Relaxed structures: Fm-3m Al(100) on I41/amd TiO2(101)

10 cells of Al(100) on 4 of TiO2(101), with [011] along [1-1-1]; the film is strained by +1.1% and −3.1% in the plane and +1.3% along its normal. The learned potential PET-MAD placed the film on the substrate, for up to three pairs of terminations. DFT then relaxed up to 6 Å on each side of the interface, with the rest of the substrate held and the rest of the film rigid, and the same atoms of each slab alone.

The interface (Al60O96Ti48), relaxed in r2SCAN+rVV10:
204
Lattice="1.8927 5.1208 0 -13.2486 5.1208 0 0 0 46.08" pbc="T T F"
O -0.004 0.949 7.114
O -9.468 6.07 7.114
O -5.682 6.07 7.114
O -1.897 6.07 7.114
O -5.68 3.062 7.747
O -1.895 3.062 7.747
O -11.358 8.183 7.747
O -7.573 8.183 7.747
Ti -3.789 2.561 7.969
Ti -0.004 2.561 7.969
Ti -9.467 7.681 7.969
Ti -5.682 7.681 7.969
O -11.359 4.516 8.518
O -7.574 4.516 8.518
O -3.788 4.516 8.518
O -0.003 4.516 8.518
Ti -9.472 4.893 8.536
Ti -5.687 4.893 8.536
Ti -1.901 4.893 8.536
Ti -11.365 10.013 8.536
O -3.787 1.625 9.478
O -0.002 1.625 9.478
O -9.465 6.746 9.478
O -5.68 6.746 9.478
O -9.465 4.502 10.575
O -5.679 4.502 10.575
O -1.894 4.502 10.575
O -11.357 9.622 10.575
Ti 0.004 1.137 11.373
Ti -9.459 6.258 11.373
Ti -5.674 6.258 11.373
Ti -1.889 6.258 11.373
O -1.893 1.54 11.499
O -11.356 6.661 11.499
O -7.571 6.661 11.499
O -3.785 6.661 11.499
O -7.571 3.019 12.054
O -3.785 3.019 12.054
O 0 3.019 12.054
O -9.463 8.139 12.054
Ti -5.678 3.386 12.2
Ti -1.893 3.386 12.2
Ti -11.356 8.506 12.2
Ti -7.571 8.506 12.2
O 0 0.108 12.933
O -9.463 5.229 12.933
O -5.678 5.229 12.933
O -1.893 5.229 12.933
O -5.678 3.053 14.105
O -1.893 3.053 14.105
O -11.356 8.174 14.105
O -7.571 8.174 14.105
Ti -9.463 4.897 14.838
Ti -5.678 4.897 14.838
Ti -1.893 4.897 14.838
Ti -11.356 10.018 14.838
O -11.356 5.264 14.984
O -7.571 5.264 14.984
O -3.785 5.264 14.984
O 0 5.264 14.984
O -3.785 1.62 15.571
O 0 1.62 15.571
O -9.463 6.74 15.571
O -5.678 6.74 15.571
Ti -1.893 1.986 15.717
Ti -11.356 7.107 15.717
Ti -7.571 7.107 15.717
Ti -3.785 7.107 15.717
O -9.463 3.83 16.451
O -5.678 3.83 16.451
O -1.893 3.83 16.451
O -11.356 8.951 16.451
O -1.893 1.654 17.622
O -11.356 6.775 17.622
O -7.571 6.775 17.622
O -3.785 6.775 17.622
Ti -5.678 3.498 18.355
Ti -1.893 3.498 18.355
Ti -11.356 8.618 18.355
Ti -7.571 8.618 18.355
O -7.571 3.865 18.501
O -3.785 3.865 18.501
O 0 3.865 18.501
O -9.463 8.985 18.501
O 0 0.221 19.089
O -9.463 5.341 19.089
O -5.678 5.341 19.089
O -1.893 5.341 19.089
Ti -11.356 5.708 19.235
Ti -7.571 5.708 19.235
Ti -3.785 5.708 19.235
Ti 0 5.708 19.235
O -5.678 2.431 19.968
O -1.893 2.431 19.968
O -11.356 7.552 19.968
O -7.571 7.552 19.968
O -11.356 5.376 21.139
O -7.571 5.376 21.139
O -3.785 5.376 21.139
O 0 5.376 21.139
Ti -1.893 2.099 21.872
Ti -11.356 7.219 21.872
Ti -7.571 7.219 21.872
Ti -3.785 7.219 21.872
O -3.78 2.454 22.022
O -9.468 7.582 22.022
O -5.675 7.571 22.037
O -0.001 2.463 22.053
O -9.459 3.934 22.624
O -5.671 3.936 22.606
O -1.888 3.94 22.623
O -11.369 9.063 22.626
Ti -7.57 4.302 22.699
Ti -3.774 4.307 22.685
Ti 0.001 4.322 22.726
Ti -9.467 9.422 22.684
O -1.905 1.028 23.535
O -11.367 6.135 23.513
O -7.591 6.14 23.476
O -3.755 6.115 23.498
O -9.495 9.034 24.605
O -3.768 3.869 24.658
O -7.494 3.954 24.66
O -0.048 3.949 24.76
Ti -7.519 5.794 25.341
Ti -11.351 5.735 25.367
Ti -3.832 5.668 25.366
Ti -0.029 5.702 25.39
O -5.636 6.276 25.411
O -9.441 6.062 25.558
O -1.938 6.084 25.625
O -0.043 0.999 25.65
Ti -9.461 7.94 26.091
Ti -3.857 2.829 26.227
O -11.346 7.569 26.176
O -7.552 7.625 26.173
Ti -5.704 8.043 26.226
Ti 0.032 2.806 26.32
O -1.951 2.509 26.538
O -5.711 2.283 26.704
O -11.313 4.546 26.99
O -4.169 4.631 26.956
O -7.342 4.754 26.994
O -0.014 4.804 27.27
Al -2.05 2.642 28.5
Al -1.387 5.321 28.622
Al -3.642 7.103 28.587
Al -4.179 4.404 28.742
Al 1.266 4.796 28.669
Al -7.286 5.158 28.73
Al -9.216 9.309 28.731
Al 0.646 2.085 28.991
Al -9.722 6.619 28.96
Al -6.503 7.738 29.006
Al -6.406 3.495 30.747
Al -5.423 6.022 30.744
Al -1.224 1.38 30.824
Al -3.774 2.486 30.812
Al -0.28 3.959 30.814
Al -9.122 4.57 30.77
Al -10.795 8.217 30.849
Al -2.825 5.06 30.948
Al -11.733 5.608 30.925
Al -8.137 7.114 31
Al -7.27 5.302 32.829
Al 0.624 2.241 32.883
Al -2.004 3.252 32.874
Al -4.655 4.256 32.851
Al 1.566 4.806 32.852
Al -1.054 5.824 32.897
Al -9.962 6.34 32.917
Al -3.707 6.824 32.853
Al -6.294 7.877 32.871
Al -8.999 8.891 32.895
Al -1.148 1.467 34.914
Al -3.797 2.491 34.914
Al -6.447 3.515 34.914
Al -0.201 4.027 34.914
Al -9.097 4.539 34.914
Al -2.851 5.051 34.914
Al -11.746 5.563 34.914
Al -5.501 6.075 34.914
Al -8.15 7.099 34.914
Al -10.8 8.124 34.914
Al 0.65 2.235 36.945
Al -1.999 3.259 36.945
Al -4.649 4.283 36.945
Al 1.597 4.795 36.945
Al -7.299 5.307 36.945
Al -1.053 5.819 36.945
Al -9.948 6.331 36.945
Al -3.703 6.843 36.945
Al -6.353 7.867 36.945
Al -9.002 8.892 36.945
Al -1.146 1.466 38.99
Al -3.796 2.49 38.99
Al -6.446 3.514 38.99
Al -0.2 4.026 38.99
Al -9.095 4.538 38.99
Al -2.85 5.05 38.99
Al -11.745 5.562 38.99
Al -5.499 6.074 38.99
Al -8.149 7.099 38.99
Al -10.799 8.123 38.99

The strained slab of Fm-3m Al(100) alone (Al60), relaxed in r2SCAN+rVV10:
60
Lattice="1.8927 5.1208 0 -13.2486 5.1208 0 0 0 24" pbc="T T F"
Al 0.653 2.233 6.925
Al -1.997 3.257 6.925
Al -4.647 4.281 6.925
Al 1.599 4.793 6.925
Al -7.296 5.306 6.925
Al -1.051 5.818 6.925
Al -9.946 6.33 6.925
Al -3.7 6.842 6.925
Al -6.35 7.866 6.925
Al -9 8.89 6.925
Al -1.145 1.465 8.947
Al -3.795 2.489 8.947
Al -6.444 3.513 8.947
Al -0.199 4.025 8.947
Al -9.094 4.537 8.947
Al -2.849 5.049 8.947
Al -11.744 5.561 8.947
Al -5.498 6.074 8.947
Al -8.148 7.098 8.947
Al -10.798 8.122 8.947
Al 0.653 2.233 10.971
Al -1.997 3.257 10.971
Al -4.647 4.281 10.971
Al 1.599 4.793 10.971
Al -7.296 5.305 10.971
Al -1.051 5.817 10.971
Al -9.946 6.329 10.971
Al -3.7 6.842 10.971
Al -6.35 7.866 10.971
Al -9 8.89 10.971
Al -1.145 1.464 13.015
Al -3.795 2.489 13.015
Al -6.445 3.513 13.015
Al -0.199 4.025 13.015
Al -9.095 4.537 13.015
Al -2.849 5.049 13.015
Al -11.744 5.561 13.015
Al -5.499 6.073 13.015
Al -8.148 7.097 13.015
Al -10.798 8.122 13.015
Al 0.652 2.232 15.046
Al -1.997 3.257 15.046
Al -4.647 4.281 15.046
Al 1.599 4.793 15.046
Al -7.297 5.305 15.046
Al -1.051 5.817 15.046
Al -9.946 6.329 15.046
Al -3.701 6.841 15.046
Al -6.35 7.865 15.046
Al -9 8.889 15.046
Al -1.144 1.464 17.092
Al -3.794 2.488 17.092
Al -6.444 3.512 17.092
Al -0.198 4.024 17.092
Al -9.093 4.536 17.092
Al -2.848 5.048 17.092
Al -11.743 5.56 17.092
Al -5.497 6.072 17.092
Al -8.147 7.097 17.092
Al -10.797 8.121 17.092
